Relaxed point defects in CuIn3Te2Sb2 (Cmm2)

Each is one defect in a periodic cell, named by the atoms that it adds and removes. Nearby atoms may have rearranged, and its site needn't be the most stable one. Unless it was free, the lattice is the bulk crystal's, which may come from another functional.

One interstitial Sb atom (Cu6In18Sb13Te12, charge -1), relaxed in r2SCAN+rVV10:
49
Lattice="0 9.0649 6.3254 0 -9.0649 6.3254 13.5545 4.5325 0" pbc="T T T"
Te 11.177 4.483 1.508
Te 3.545 0.754 2.563
In 2.196 -2.311 3.014
In 6.829 6.724 3.147
In 6.648 2.242 3.198
In 11.293 6.796 3.194
In 6.764 -2.155 3.316
In 11.243 2.244 3.317
In 2.247 2.872 3.643
Sb 4.41 -2.529 4.789
Sb 0.025 -2.006 4.809
Sb 4.629 6.454 4.81
Sb 9.045 7.031 4.826
Sb 9.04 -2.009 4.909
Sb 8.937 1.993 4.858
Sb 13.493 6.544 4.9
Sb 4.661 2.784 5.165
In 4.419 0.057 5.907
In 8.973 -4.582 5.979
In 13.541 0.015 6.016
In 8.998 4.517 6.045
In 4.514 8.972 5.991
In 13.514 9.046 6.123
Cu 13.148 -4.54 6.283
Cu 4.468 -4.502 6.36
Cu 8.955 0.009 6.431
Cu 13.518 4.489 6.414
Cu 9.097 9.028 6.362
Cu 4.596 4.762 6.711
Sb 1.892 8.39 7.094
Te 6.663 -4.582 7.713
Te 11.189 -0.043 7.719
Te 6.972 9.036 7.732
Te 2.298 -4.4 7.773
Te 2.151 -0.046 7.776
Te 6.763 -0.037 7.776
Te 2.309 4.317 7.812
Te 11.327 4.524 7.782
Te 11.189 9.093 7.811
Te 6.807 4.61 7.947
In 11.24 2.201 9.467
In 11.259 6.813 9.545
In 2.286 -2.219 9.621
In 2.261 2.125 9.599
In 6.732 2.219 9.551
Sb 9.023 1.954 11.133
Sb 13.462 2.459 11.127
Sb 4.504 2.483 11.219
Sb 13.504 6.539 11.173

One interstitial Sb atom (Cu6In18Sb13Te12, charge -3), relaxed in r2SCAN+rVV10:
49
Lattice="0 9.0649 6.3254 0 -9.0649 6.3254 13.5545 4.5325 0" pbc="T T T"
Cu 0.23 0.003 0.147
Te 11.618 4.927 1.436
Te 2.358 -0.027 1.517
In 11.112 2.421 2.804
In 2.242 2.285 3.218
In 6.798 2.292 3.201
In 11.366 6.985 3.244
In 2.255 -2.322 3.251
Sb 13.389 2.431 4.603
Sb 4.578 -2.657 4.745
Sb 9.099 1.938 4.746
Sb 9.099 -2.029 4.824
Sb 4.522 2.442 4.821
Sb 4.532 6.557 4.756
Sb 0.019 1.993 4.89
Sb 9.062 6.941 4.865
Sb 13.546 11.581 4.928
In 8.225 -4.521 5.679
In 4.599 -0.145 5.929
In 13.472 -0.079 5.855
In 9.056 4.403 6.005
In 4.563 9.056 5.975
In 13.52 9.022 6.101
Cu 13.521 4.367 6.249
Cu 4.502 4.527 6.269
Cu 9.107 9.125 6.252
Sb 10.021 11.615 6.308
Cu 4.282 -4.586 6.407
Cu 9.044 -0.027 6.381
Te 2.18 -0.119 7.62
Te 6.811 0.015 7.686
Te 11.302 0.047 7.662
Te 11.382 4.359 7.737
Te 2.362 4.533 7.717
Te 6.692 4.588 7.651
Te 6.894 9.153 7.672
Te 2.134 -4.515 7.764
Te 6.403 -4.484 7.885
Te 11.258 8.74 7.863
In 2.269 2.18 9.354
In 6.873 6.862 9.429
In 6.809 -2.169 9.477
In 2.201 -2.256 9.552
In 11.349 6.509 9.591
In 11.186 2.296 9.745
In 6.874 3.104 10.109
Sb 8.751 1.024 10.166
Sb 0.124 1.882 11.107
Sb 4.373 2.493 11.143

One interstitial Sb atom (Cu6In18Sb13Te12, charge +2, atomic moments summing to 0.5 μB), loosely relaxed in r2SCAN+rVV10:
49
Lattice="0 9.0649 6.3254 0 -9.0649 6.3254 13.5545 4.5325 0" pbc="T T T"
Te 11.113 4.528 1.589
Te 3.051 -0.014 2.045
In 6.755 -2.241 3.318
In 11.265 2.235 3.319
In 6.792 2.258 3.323
In 6.784 6.792 3.255
In 11.273 6.84 3.297
In 2.274 -2.419 3.417
In 2.293 2.401 3.415
Sb 13.533 2.54 4.911
Sb 4.552 6.489 4.907
Sb 13.541 6.54 4.898
Sb 9.019 7.086 4.895
Sb 4.552 -2.595 4.997
Sb 8.988 -1.973 4.969
Sb 9.032 1.999 4.951
Sb 4.578 2.567 4.995
In 9.029 4.554 6.037
In 4.929 9.044 5.992
In 8.893 -4.526 6.068
In 4.531 -0.011 6.071
In 13.538 0.053 6.184
In 0.062 4.483 6.185
Cu 0.043 0.013 6.447
Cu 9.145 9.069 6.44
Cu 4.546 -4.592 6.524
Cu 9.039 0.026 6.516
Cu 4.616 4.557 6.531
Te 2.339 -4.568 7.816
Te 2.2 0.004 7.822
Te 6.837 -0.008 7.832
Te 2.403 4.552 7.825
Te 11.379 4.55 7.758
Te 11.274 9.099 7.824
Te 6.686 -4.567 7.89
Te 11.216 0.013 7.86
Te 6.786 4.59 7.865
Te 7.068 9.072 7.896
In 6.755 2.283 9.537
In 11.076 2.351 9.513
In 11.043 6.779 9.469
In 2.321 -2.261 9.552
In 2.301 2.258 9.569
Sb 13.405 6.723 11.035
Sb 13.463 2.372 11.069
Sb 8.955 2.006 11.247
Sb 4.545 2.541 11.236
Sb 1.646 0.039 12.142
Cu 12.734 4.553 12.357

One interstitial Sb atom (Cu6In18Sb13Te12, charge -2, atomic moments summing to 0.5 μB), relaxed in r2SCAN+rVV10:
49
Lattice="0 9.0649 6.3254 0 -9.0649 6.3254 13.5545 4.5325 0" pbc="T T T"
Cu 0.11 -0.039 0.189
Te 2.291 -0.035 1.497
Te 11.513 4.705 1.552
In 11.335 2.335 3.1
In 2.306 -2.314 3.236
In 2.25 2.268 3.221
In 6.777 2.314 3.175
In 11.351 6.912 3.25
Sb 4.608 -2.635 4.746
Sb 9.074 1.953 4.732
Sb 4.53 6.57 4.75
Sb 0.011 -2.104 4.796
Sb 9.047 -2.036 4.809
Sb 4.521 2.446 4.818
Sb 0.019 2.009 4.888
Sb 9.045 6.981 4.859
In 8.167 -4.562 5.572
In 0.002 -4.666 5.898
In 4.577 -0.129 5.93
In 9.028 4.43 5.984
In 4.523 9.063 5.972
In 13.531 9.043 6.088
Sb 10.035 11.607 6.079
Cu 8.983 -0.021 6.325
Cu 4.467 4.536 6.252
Cu 13.52 4.452 6.332
Cu 9.131 9.136 6.299
Cu 4.324 -4.54 6.429
Te 11.277 -0.075 7.584
Te 6.66 4.608 7.616
Te 6.877 9.184 7.644
Te 2.192 -0.081 7.657
Te 6.784 0.065 7.672
Te 11.348 4.423 7.741
Te 2.344 4.525 7.733
Te 2.182 -4.519 7.799
Te 6.462 -4.448 7.875
Te 11.274 8.869 7.898
In 2.261 2.184 9.407
In 6.858 6.883 9.383
In 6.795 -2.122 9.464
In 11.31 2.167 9.522
In 2.215 -2.237 9.554
In 11.326 6.577 9.624
In 6.819 3.024 10.005
Sb 8.812 1.043 10.169
Sb 0.091 1.839 11.137
Sb 4.361 2.523 11.186
Sb 13.532 2.515 11.213

One interstitial In atom (Cu6In19Sb12Te12, charge +3), relaxed in r2SCAN+rVV10:
49
Lattice="0 9.0649 6.3254 0 -9.0649 6.3254 13.5545 4.5325 0" pbc="T T T"
Cu 13.548 4.5 0.112
Te 2.156 0.028 1.485
Te 11.416 4.518 1.531
In 2.21 -2.22 3.242
In 6.605 -2.106 3.237
In 11.295 2.247 3.277
In 2.24 2.27 3.27
In 6.713 2.264 3.258
In 6.732 6.807 3.274
In 11.326 6.809 3.263
Sb 9.012 -2.034 4.833
Sb 9 1.955 4.824
Sb 9.028 7.089 4.816
Sb 4.437 -2.517 4.903
Sb 4.491 2.528 4.9
Sb 13.532 2.52 4.9
Sb 4.501 6.545 4.907
Sb 13.548 6.545 4.905
In 9.016 4.526 5.913
In 0.04 -4.535 6.049
In 4.456 0.013 6.062
In 0.028 4.529 6.065
In 4.445 9.069 6.053
Cu 4.48 -4.511 6.438
In 9.022 -4.54 6.371
Cu 0.109 -0.001 6.402
Cu 4.374 4.534 6.41
Cu 9.018 0.041 6.46
Cu 9.006 8.999 6.455
Te 11.228 -0.073 7.745
Te 11.21 9.13 7.75
Te 2.321 -4.551 7.817
Te 6.622 -4.521 7.843
Te 6.82 -0.065 7.759
Te 11.368 4.511 7.773
Te 6.664 4.554 7.77
Te 6.802 9.133 7.754
Te 2.2 0.001 7.861
Te 2.281 4.544 7.869
In 11.412 6.936 9.545
In 2.278 -2.292 9.562
In 6.622 2.128 9.553
In 11.423 2.098 9.563
In 2.236 2.27 9.597
In 9.01 4.522 9.579
Sb 0.045 -2.016 11.215
Sb 0.003 1.982 11.247
Sb 9.024 2.018 11.17
Sb 4.473 2.545 11.244

Te in place of one Cu atom (Cu5In18Sb12Te13, charge +1), relaxed in r2SCAN+rVV10:
48
Lattice="0 9.0649 6.3254 0 -9.0649 6.3254 13.5545 4.5325 0" pbc="T T T"
Te 11.253 4.512 1.453
Te 6.667 4.502 1.591
Te 3.09 0.001 2.181
In 6.77 6.849 3.241
In 6.693 -2.163 3.26
In 6.716 2.166 3.256
In 11.159 2.338 3.262
In 11.196 6.698 3.254
In 2.215 -2.396 3.399
In 2.234 2.396 3.402
Sb 4.521 6.52 4.844
Sb 8.96 1.972 4.911
Sb 13.447 2.502 4.876
Sb 13.474 6.557 4.88
Sb 8.997 7.079 4.899
Sb 4.512 -2.597 4.976
Sb 8.925 -2.014 4.953
Sb 4.542 2.604 4.968
In 4.358 9.064 5.941
In 4.473 0.008 6.003
In 8.924 4.528 6.006
In 8.913 -4.537 6.153
In 13.456 0.021 6.167
In 13.512 9.031 6.177
Cu 0.007 -0.005 6.393
Cu 4.564 -4.59 6.495
Cu 9.033 -0.001 6.477
Cu 4.627 4.6 6.478
Cu 9.087 9.061 6.461
Te 2.311 -4.637 7.725
Te 11.322 4.53 7.702
Te 2.369 4.637 7.722
Te 6.881 9.065 7.725
Te 2.17 0.008 7.783
Te 6.808 0.009 7.777
Te 11.178 -0.032 7.89
Te 6.74 4.588 7.888
Te 11.209 9.083 7.874
In 2.38 -2.336 9.408
In 2.39 2.346 9.416
In 6.753 2.25 9.546
In 11.037 2.359 9.5
In 11.01 6.709 9.496
Sb 13.516 6.794 10.824
Sb 13.528 2.277 10.854
Sb 4.522 2.554 11.189
Sb 8.947 2.01 11.264
Te 0.922 0.015 12.246

Te in place of one In atom (Cu6In17Sb12Te13, charge +3), relaxed in r2SCAN+rVV10:
48
Lattice="0 9.0649 6.3254 0 -9.0649 6.3254 13.5545 4.5325 0" pbc="T T T"
Cu 13.544 4.492 0.129
Te 2.187 -0.047 1.48
Te 11.346 4.486 1.473
In 6.777 -2.261 3.215
In 2.286 2.206 3.241
In 11.223 2.241 3.243
In 6.762 2.267 3.209
In 11.271 6.726 3.247
In 6.782 6.798 3.233
In 2.306 -2.28 3.264
Sb 0.002 2.009 4.842
Sb 4.548 -2.495 4.877
Sb 9.002 -2.026 4.884
Sb 8.995 2.043 4.879
Sb 4.533 2.574 4.86
Sb 13.539 2.605 4.882
Sb 4.528 6.491 4.854
Sb 9.028 7.099 4.862
In 9.014 -4.563 6.027
In 4.549 0.038 6.026
In 0.001 4.533 6.11
In 9.018 4.571 6.056
In 4.519 9.021 6.051
Te 13.551 -0.02 6.15
Cu 4.574 -4.541 6.362
Cu 8.988 0.016 6.38
Cu 0 0.039 6.463
Cu 4.514 4.535 6.457
Cu 9.03 9.058 6.46
Te 2.48 -4.543 7.807
Te 6.71 -4.529 7.803
Te 2.206 0.05 7.794
Te 6.842 0.002 7.81
Te 11.057 0.012 7.845
Te 2.321 4.549 7.811
Te 6.701 4.538 7.796
Te 11.355 4.59 7.81
Te 6.841 9.064 7.79
Te 11.227 9.063 7.805
In 6.798 2.275 9.54
In 2.292 -2.193 9.557
In 2.337 2.296 9.56
In 11.267 2.343 9.571
In 11.241 6.835 9.587
Sb 0.005 -2.017 11.158
Sb 0.016 1.905 11.185
Sb 9.023 1.958 11.194
Sb 4.559 2.487 11.203

Te in place of one In atom (Cu6In17Sb12Te13, charge +1), relaxed in r2SCAN+rVV10:
48
Lattice="0 9.0649 6.3254 0 -9.0649 6.3254 13.5545 4.5325 0" pbc="T T T"
Cu 13.461 4.499 0.072
Te 2.102 -0.343 1.327
Te 11.327 4.522 1.49
Te 2.256 2.255 3.122
In 6.798 -2.265 3.22
In 6.739 2.283 3.24
In 11.233 2.256 3.238
In 6.835 6.81 3.239
In 11.33 6.795 3.244
In 2.225 -2.367 3.282
Sb 4.53 -2.521 4.839
Sb 13.504 2.511 4.847
Sb 4.562 6.553 4.845
Sb 13.546 -2.514 4.922
Sb 9.035 -2.003 4.866
Sb 0.041 1.975 4.945
Sb 8.99 1.993 4.895
Sb 4.472 2.56 4.942
Sb 9.075 7.074 4.897
In 9.035 -4.532 6.034
In 4.479 -0.031 6.085
In 13.546 0.023 6.089
In 9.038 4.534 6.057
In 0.044 4.568 6.088
In 4.528 9.042 6.088
Cu 4.591 -4.5 6.402
Cu 0.025 -0.069 6.448
Cu 9.007 -0.016 6.438
Cu 4.484 4.602 6.45
Cu 9.05 9.08 6.445
Te 2.403 -4.201 7.668
Te 6.735 -4.515 7.806
Te 6.819 0.014 7.8
Te 11.207 -0.018 7.798
Te 2.19 0.07 7.828
Te 2.325 4.468 7.838
Te 6.688 4.511 7.783
Te 11.383 4.557 7.793
Te 6.856 9.082 7.809
Te 11.249 9.055 7.793
In 11.268 2.26 9.544
In 2.29 -2.154 9.604
In 2.257 2.266 9.645
In 6.762 2.265 9.586
In 11.309 6.812 9.587
Sb 9.032 2 11.196
Sb 4.522 2.514 11.246
Sb 13.538 2.523 11.159

Sb in place of one Cu atom (Cu5In18Sb13Te12, charge +4), relaxed in r2SCAN+rVV10:
48
Lattice="0 9.0649 6.3254 0 -9.0649 6.3254 13.5545 4.5325 0" pbc="T T T"
Te 2.369 -0.01 1.552
Te 11.189 4.548 1.555
In 6.754 -2.275 3.225
In 6.777 2.266 3.201
In 6.787 6.804 3.222
In 2.264 -2.366 3.302
In 11.283 2.18 3.336
In 2.266 2.354 3.335
In 11.293 6.913 3.304
Sb 4.536 -2.516 4.882
Sb 0.006 -1.971 4.873
Sb 8.967 -1.948 4.919
Sb 8.989 2.006 4.873
Sb 4.56 2.524 4.868
Sb 4.582 6.48 4.921
Sb 13.547 6.504 4.876
Sb 9.013 7.046 4.87
In 8.875 -4.523 5.938
In 4.683 9.059 5.929
In 4.56 0.01 6.04
In 8.993 4.524 6.037
In 0.001 -4.392 6.243
In 0.001 4.395 6.247
Cu 9.033 9.012 6.449
Cu 4.514 -4.484 6.456
Cu 9.007 0.051 6.469
Cu 4.538 4.478 6.464
Cu 13.552 4.533 6.452
Te 2.352 -4.524 7.833
Te 6.687 -4.519 7.81
Te 2.197 0.003 7.758
Te 6.829 0.005 7.819
Te 11.187 0.036 7.813
Te 2.363 4.501 7.821
Te 6.718 4.529 7.811
Te 11.352 4.533 7.759
Te 6.861 9.046 7.812
Te 11.196 9.061 7.827
In 2.472 -2.197 9.51
In 2.45 2.193 9.524
In 6.779 2.272 9.547
In 11.095 2.344 9.521
In 11.08 6.74 9.509
Sb 0.006 -2.336 10.958
Sb 13.54 6.859 10.968
Sb 4.57 2.573 11.247
Sb 8.983 1.962 11.251
Sb -0.001 -0.01 12.576

Cu in place of one Te atom (Cu7In18Sb12Te11, charge -1), relaxed in r2SCAN+rVV10:
48
Lattice="0 9.0649 6.3254 0 -9.0649 6.3254 13.5545 4.5325 0" pbc="T T T"
Cu 1.876 -0.128 1.131
Te 11.239 4.636 1.607
In 1.985 1.912 2.677
In 2.615 -1.988 2.753
In 6.81 -2.323 3.332
In 6.716 2.222 3.305
In 11.369 2.306 3.317
In 6.792 6.805 3.268
In 11.342 6.94 3.357
Sb 0.27 -1.842 4.607
Sb 4.248 2.378 4.61
Sb 4.465 -2.595 4.829
Sb 0.121 2.131 4.846
Sb 0.041 -6.863 4.891
Sb 9.104 -2.009 4.911
Sb 9.053 2.019 4.893
Sb 4.577 6.419 4.911
Sb 9.033 7.066 4.936
Sb 0.161 7.217 5.124
In 0.14 -4.285 6.008
In 4.518 -0.039 5.999
In 8.974 -4.513 6.128
In 9.04 4.519 6.144
In 0.154 4.587 6.151
Cu 0.052 0.051 6.305
Cu 4.519 4.293 6.302
Cu 4.436 -4.615 6.392
Cu 13.263 -4.259 6.439
Cu 9.103 0.026 6.472
In 4.299 8.722 6.517
Cu 9.073 9.079 6.47
Te 6.641 -4.538 7.819
Te 2.202 -0.007 7.808
Te 6.854 -0.005 7.8
Te 11.33 0.138 7.838
Te 6.661 4.425 7.843
Te 11.464 4.541 7.805
Te 11.281 9.118 7.824
Te 2.309 -4.441 7.879
Te 2.454 4.41 7.878
Te 6.876 8.995 7.862
In 11.349 6.837 9.562
In 2.323 -2.199 9.658
In 2.368 2.182 9.662
In 6.735 2.176 9.697
In 11.408 2.375 9.719
Sb 9.076 2.028 11.255
Sb 4.503 2.234 11.465

Cu in place of one Te atom (Cu7In18Sb12Te11, charge -3), relaxed in r2SCAN+rVV10:
48
Lattice="0 9.0649 6.3254 0 -9.0649 6.3254 13.5545 4.5325 0" pbc="T T T"
Cu 13.245 4.551 0.219
Cu 1.946 -0.098 1.05
Te 11.162 4.517 1.624
In 2.162 1.89 2.571
In 2.165 -1.973 2.682
In 6.713 -2.247 3.283
In 6.714 2.265 3.326
In 6.748 6.821 3.291
In 11.333 2.215 3.381
In 11.363 6.835 3.355
Sb 4.254 2.461 4.632
Sb 4.295 -2.502 4.675
Sb 0.146 -2.015 4.812
Sb 0.185 2.023 4.761
Sb 9.033 -2.062 4.888
Sb 9.012 2.022 4.947
Sb 9.055 7.076 4.902
Sb 0.095 -7.057 5.042
Sb 4.585 6.688 5.019
Sb 0.122 7.075 5.068
In 4.452 -0.007 5.945
In 8.92 -4.558 6.127
In 0.082 -4.454 6.126
In 0.129 4.451 6.113
In 9.08 4.558 6.131
Cu 4.47 4.446 6.237
Cu 4.466 -4.481 6.278
Cu 0.034 0.026 6.332
Cu 9.046 -0.04 6.445
Cu 9.138 9.096 6.438
In 4.331 9.118 6.591
Te 6.67 4.549 7.732
Te 6.597 -4.512 7.825
Te 2.191 -0.006 7.83
Te 6.802 -0.018 7.763
Te 11.247 0.01 7.843
Te 11.458 4.543 7.841
Te 2.37 -4.413 7.865
Te 2.404 4.378 7.859
Te 11.305 9.047 7.857
Te 6.975 9.096 7.854
In 6.786 2.281 9.522
In 2.369 -2.197 9.676
In 2.377 2.185 9.683
In 11.42 2.291 9.672
In 11.39 6.787 9.678
Sb 9.063 2.022 11.177
Sb 4.646 2.4 11.281

Cu in place of one Te atom (Cu7In18Sb12Te11, charge -2, atomic moments summing to 0.6 μB), relaxed in r2SCAN+rVV10:
48
Lattice="0 9.0649 6.3254 0 -9.0649 6.3254 13.5545 4.5325 0" pbc="T T T"
Cu 1.91 -0.228 1.072
Te 11.224 4.604 1.625
In 2.013 1.831 2.569
In 2.42 -2.017 2.781
In 6.763 -2.291 3.31
In 6.71 2.222 3.327
In 11.367 2.277 3.348
In 6.793 6.81 3.267
In 11.367 6.909 3.384
Sb 4.22 2.376 4.583
Sb 0.202 -1.915 4.742
Sb 4.408 -2.585 4.792
Sb 0.174 2.097 4.816
Sb 0.053 -6.903 4.927
Sb 9.071 -2.014 4.909
Sb 9.044 2.029 4.911
Sb 4.605 6.518 4.947
Sb 9.048 7.075 4.926
Sb 0.209 7.199 5.15
In 4.49 -0.04 5.978
In 8.971 -4.521 6.134
In 0.1 -4.345 6.098
In 0.168 4.547 6.137
In 9.065 4.542 6.138
Cu 4.486 4.324 6.239
Cu 0.035 0.067 6.337
Cu 4.468 -4.584 6.375
Cu 13.272 -4.287 6.498
Cu 9.096 0.02 6.472
In 4.302 8.898 6.499
Cu 9.085 9.09 6.461
Te 6.648 -4.544 7.835
Te 2.198 -0.019 7.823
Te 6.845 -0.006 7.785
Te 6.66 4.482 7.771
Te 11.456 4.561 7.841
Te 11.293 9.111 7.821
Te 2.34 -4.46 7.883
Te 11.299 0.112 7.885
Te 2.45 4.378 7.873
Te 6.903 9.033 7.854
In 6.775 2.241 9.606
In 11.35 6.854 9.603
In 2.365 -2.213 9.661
In 2.38 2.176 9.668
In 11.451 2.381 9.753
Sb 9.08 2.034 11.228
Sb 4.588 2.313 11.364

Cu in place of one Sb atom (Cu7In18Sb11Te12, charge +2), loosely relaxed in r2SCAN+rVV10:
48
Lattice="0 9.0649 6.3254 0 -9.0649 6.3254 13.5545 4.5325 0" pbc="T T T"
Cu 0.012 0.029 0.04
Te 2.207 0.002 1.398
Te 11.38 4.543 1.41
In 6.738 -2.28 3.223
In 2.375 -2.228 3.164
In 6.645 2.246 3.235
In 11.083 2.322 3.18
In 6.923 6.787 3.207
In 11.661 6.728 3.337
In 1.871 2.166 3.352
Cu 13.52 5.229 4.341
Sb 13.512 2.546 4.607
Sb 9.014 -2.008 4.828
Sb 4.322 2.535 4.826
Sb 4.643 6.545 4.84
Sb 9.227 7.06 4.829
Sb 4.514 -2.538 4.921
Sb 13.553 -2.396 4.92
Sb 8.923 1.998 4.905
In 9.001 -4.507 6.043
In 4.542 0.025 6.041
In 9.027 4.552 6.016
In 4.569 9.084 6.018
In 0.006 -4.392 6.147
Cu 4.483 -4.578 6.443
Cu 9.071 -0.045 6.417
Cu 4.552 4.538 6.365
Cu 9.014 9.058 6.366
In 13.553 9.662 6.476
Cu 0.005 -0.36 6.555
Te 6.691 -4.551 7.793
Te 11.255 -0.067 7.841
Te 2.204 -0.02 7.78
Te 6.871 -0.004 7.773
Te 2.393 4.475 7.79
Te 6.71 4.531 7.76
Te 11.357 4.534 7.772
Te 11.17 9.034 7.806
Te 6.865 9.05 7.786
Te 2.297 -4.623 7.86
In 2.4 -2.315 9.538
In 11.244 2.234 9.535
In 6.797 2.263 9.526
In 2.241 2.206 9.606
In 11.313 6.757 9.604
Sb 0.042 -1.879 11.007
Sb 9.025 2.025 11.196
Sb 4.539 2.537 11.154

Cu in place of one Sb atom (Cu7In18Sb11Te12, charge -2), loosely relaxed in r2SCAN+rVV10:
48
Lattice="0 9.0649 6.3254 0 -9.0649 6.3254 13.5545 4.5325 0" pbc="T T T"
Cu 13.543 4.592 0.158
Te 2.195 0.135 1.546
Te 11.321 4.635 1.519
In 2.321 -2.26 3.082
In 11.251 2.254 3.088
In 6.794 2.26 3.24
In 6.784 6.785 3.236
In 6.778 -2.247 3.267
In 11.723 6.825 3.742
In 1.861 2.327 3.829
Cu 0.024 0.586 4.245
Sb 0.013 -2.039 4.682
Sb 4.531 2.563 4.826
Sb 4.497 6.558 4.845
Sb 9.065 7.07 4.8
Sb 4.479 -2.533 4.872
Sb 9.072 -2.006 4.856
Sb 9.085 1.986 4.864
In 13.54 8.763 5.422
In 9.093 -4.546 6.047
In 4.544 0.046 5.989
In 9.005 4.564 5.991
In 4.436 9.068 6.075
In 0.01 -4.494 6.165
Cu 4.498 4.537 6.415
Cu 9.038 9.04 6.398
Cu 4.452 -4.55 6.451
Cu 0.011 -0.292 6.527
Cu 9.102 -0.015 6.452
Te 11.308 9.063 7.641
Te 2.232 4.541 7.66
Te 11.352 4.593 7.748
Te 6.709 -4.54 7.758
Te 6.857 -0.003 7.782
Te 2.213 0.052 7.763
Te 6.698 4.559 7.798
Te 6.839 9.068 7.773
Te 2.296 -4.616 7.938
Te 11.262 -0.065 7.919
In 2.228 2.376 9.522
In 11.326 6.91 9.512
In 2.205 -2.24 9.562
In 6.766 2.276 9.559
In 11.354 2.302 9.557
Sb 0.001 -1.958 11.249
Sb 9.049 2.001 11.156
Sb 4.491 2.528 11.177
Sb 13.552 6.585 11.201

Cu in place of one Sb atom (Cu7In18Sb11Te12, charge -4), loosely relaxed in r2SCAN+rVV10:
48
Lattice="0 9.0649 6.3254 0 -9.0649 6.3254 13.5545 4.5325 0" pbc="T T T"
Te 2.199 0.023 1.341
Te 11.33 4.51 1.364
In 6.739 -2.251 3.225
In 11.709 6.887 3.223
In 2.137 -2.109 3.271
In 6.756 2.314 3.338
In 1.867 2.362 3.26
In 11.427 2.39 3.313
In 6.837 6.804 3.347
Cu 13.552 5.997 4.636
Sb 4.365 2.548 4.785
Sb 9.219 7.077 4.791
Sb 4.469 -2.472 4.855
Sb 8.979 -2.031 4.882
Sb 0.017 -1.156 4.909
Sb 9.086 2.027 4.879
Sb 4.504 6.516 4.881
Sb 13.544 -2.651 5.01
Sb 13.547 11.037 5.002
In 0.036 -4.223 5.545
In 13.54 8.141 5.937
In 9.039 -4.587 6.022
In 4.533 9.059 6.038
In 4.432 0.069 6.065
In 9.113 4.581 6.061
Cu 13.531 13.252 6.257
Cu 4.552 -4.472 6.435
Cu 8.994 0 6.417
Cu 4.427 4.486 6.456
Cu 9.103 9.013 6.464
Cu 13.551 5.131 6.832
Te 11.272 0.022 7.626
Te 2.29 -4.487 7.668
Te 6.736 -4.503 7.82
Te 6.8 -0.019 7.803
Te 6.698 4.534 7.766
Te 6.866 9.106 7.812
Te 2.241 4.577 7.882
Te 11.293 9.105 7.881
Te 2.23 0.043 7.984
Te 11.315 4.546 7.978
In 6.787 2.263 9.546
In 2.179 -2.386 9.598
In 11.382 2.103 9.573
In 2.206 2.369 9.708
In 11.341 6.878 9.684
Sb 9.046 1.944 11.168
Sb 4.574 2.556 11.224

Cu in place of one Sb atom (Cu7In18Sb11Te12, charge +1, atomic moments summing to 0.6 μB), relaxed in r2SCAN+rVV10:
48
Lattice="0 9.0649 6.3254 0 -9.0649 6.3254 13.5545 4.5325 0" pbc="T T T"
Cu 13.528 4.563 0.027
Te 2.208 -0.01 1.342
Te 11.363 4.596 1.44
In 2.368 -2.208 3.132
In 6.746 -2.282 3.228
In 6.725 2.256 3.232
In 11.144 2.35 3.163
In 6.86 6.771 3.19
In 1.972 2.067 3.439
In 11.682 6.747 3.508
Cu 0.031 0.752 4.423
Sb 13.544 2.58 4.626
Sb 9.013 -2.002 4.839
Sb 4.433 2.546 4.812
Sb 4.604 6.545 4.839
Sb 9.132 7.074 4.792
Sb 4.503 -2.533 4.9
Sb 13.549 -2.387 4.91
Sb 8.989 2.001 4.896
In 9.031 -4.512 6.04
In 4.554 0.037 6.012
In 9.009 4.575 5.99
In 4.564 9.08 5.997
In 0.013 -4.38 6.167
Cu 4.47 -4.563 6.44
Cu 9.08 -0.031 6.425
Cu 4.547 4.533 6.371
Cu 8.985 9.048 6.354
In 13.522 9.558 6.388
Cu 0.001 -0.362 6.601
Te 6.697 -4.558 7.766
Te 2.218 -0.027 7.783
Te 6.868 -0.005 7.769
Te 2.366 4.472 7.767
Te 6.707 4.536 7.764
Te 11.335 4.547 7.775
Te 11.145 9.039 7.79
Te 6.848 9.054 7.79
Te 2.304 -4.665 7.885
Te 11.251 -0.095 7.853
In 2.361 -2.341 9.535
In 11.222 2.216 9.508
In 6.78 2.265 9.52
In 2.239 2.213 9.595
In 11.302 6.776 9.603
Sb 0.005 -1.895 11.009
Sb 9.01 2.025 11.186
Sb 4.53 2.544 11.154

Cu in place of one Sb atom (Cu7In18Sb11Te12, charge -1, atomic moments summing to 0.6 μB), loosely relaxed in r2SCAN+rVV10:
48
Lattice="0 9.0649 6.3254 0 -9.0649 6.3254 13.5545 4.5325 0" pbc="T T T"
Cu 0.011 0.083 0.183
Te 2.237 0.094 1.512
Te 11.365 4.666 1.559
In 2.308 -2.277 3.078
In 11.2 2.27 3.098
In 6.716 2.26 3.246
In 6.86 6.782 3.22
In 6.761 -2.26 3.271
In 1.806 2.268 3.705
In 11.807 6.92 3.753
Cu 0.001 0.506 4.141
Sb 13.538 2.441 4.666
Sb 4.555 6.557 4.825
Sb 9.125 7.075 4.845
Sb 4.462 -2.547 4.875
Sb 9.061 -2.011 4.854
Sb 9.029 1.985 4.864
Sb 4.441 2.57 4.865
In 13.478 8.865 5.539
In 4.532 0.026 6.009
In 9.017 4.549 6.002
In 4.483 9.07 6.044
In 9.114 -4.532 6.074
In 0.008 -4.518 6.176
Cu 9.098 -0.024 6.448
Cu 4.497 4.573 6.429
Cu 9.024 9.068 6.405
Cu 4.451 -4.561 6.459
Cu 0.008 -0.301 6.47
Te 2.218 4.523 7.641
Te 11.37 4.593 7.736
Te 11.277 9.074 7.674
Te 6.712 -4.544 7.761
Te 2.192 0.034 7.753
Te 6.856 0.005 7.782
Te 6.697 4.55 7.79
Te 6.839 9.063 7.785
Te 2.286 -4.62 7.947
Te 11.267 -0.054 7.921
In 2.23 2.351 9.51
In 11.319 6.89 9.519
In 2.238 -2.235 9.573
In 6.787 2.28 9.568
In 11.374 2.318 9.557
Sb 0.025 -1.914 11.249
Sb 0.002 2.05 11.196
Sb 9.076 2.018 11.166
Sb 4.494 2.536 11.162
